Relaxed structures: F-43m ZnS(110) on P-3m1 Ge2Sb2Te5(0001)

4 cells of ZnS(110) on 5 of Ge2Sb2Te5(0001), with [1-10] along [1-100]; the film is strained by −1.2% and −3.2% in the plane and +1.6% along its normal. The learned potential PET-MAD placed the film on the substrate, for up to three pairs of terminations. DFT then relaxed up to 6 Å on each side of the interface, with the rest of the substrate held and the rest of the film rigid, and the same atoms of each slab alone.

The strained slab of F-43m ZnS(110) alone (40 S and 40 Zn atoms), relaxed in r2SCAN+rVV10:
80
Lattice="0 7.3495 0 -10.6082 -3.6748 0 0 0 30.72" pbc="T T F"
S -8.978 -3.057 6.517
S -8.979 0.618 6.517
S -3.674 0.618 6.517
S -3.675 4.293 6.517
Zn -10.088 -1.219 7.112
Zn -4.784 -1.219 7.112
Zn -10.088 2.456 7.112
Zn -4.784 2.455 7.112
Zn -7.825 0.617 8.511
Zn -2.521 0.616 8.511
Zn -7.825 4.291 8.511
Zn -2.521 4.291 8.511
S -6.44 -1.221 8.643
S -6.44 2.454 8.643
S -1.136 2.454 8.643
S -1.136 6.128 8.643
S -9.063 -3.062 10.514
S -9.063 0.613 10.515
S -3.759 0.613 10.514
S -3.759 4.287 10.514
Zn -10.446 -1.225 10.567
Zn -5.142 -1.225 10.567
Zn -10.446 2.45 10.567
Zn -5.142 2.45 10.567
S -6.436 -1.23 12.467
Zn -7.81 0.608 12.468
Zn -2.506 0.608 12.468
S -6.436 2.445 12.467
S -1.132 2.445 12.467
Zn -7.81 4.282 12.468
Zn -2.506 4.282 12.468
S -1.132 6.12 12.467
S -9.088 -3.067 14.397
Zn -10.463 -1.23 14.397
Zn -5.158 -1.23 14.397
S -9.088 0.608 14.397
S -3.784 0.608 14.397
Zn -10.463 2.445 14.397
Zn -5.158 2.445 14.397
S -3.784 4.282 14.397
S -6.436 -1.23 16.326
Zn -7.81 0.608 16.326
Zn -2.506 0.608 16.326
S -6.436 2.445 16.326
S -1.132 2.445 16.326
Zn -7.81 4.282 16.326
Zn -2.506 4.282 16.326
S -1.132 6.12 16.326
S -9.088 -3.067 18.255
Zn -10.463 -1.23 18.256
Zn -5.158 -1.23 18.256
S -9.088 0.608 18.255
S -3.784 0.608 18.255
Zn -10.463 2.445 18.256
Zn -5.158 2.445 18.256
S -3.784 4.282 18.255
S -6.416 -1.224 20.207
Zn -7.797 0.614 20.152
Zn -2.493 0.614 20.152
S -6.416 2.451 20.207
S -1.112 2.451 20.207
Zn -7.797 4.289 20.152
Zn -2.493 4.289 20.152
S -1.112 6.126 20.207
S -9.095 -3.057 22.075
S -9.095 0.618 22.075
S -3.791 0.618 22.075
S -3.791 4.292 22.075
Zn -10.479 -1.22 22.205
Zn -5.175 -1.22 22.205
Zn -10.479 2.455 22.205
Zn -5.175 2.455 22.205
Zn -7.433 0.619 23.595
Zn -2.129 0.619 23.595
Zn -7.433 4.294 23.595
Zn -2.129 4.294 23.595
S -6.332 -1.219 24.191
S -6.332 2.456 24.191
S -1.028 2.456 24.191
S -1.028 6.13 24.191
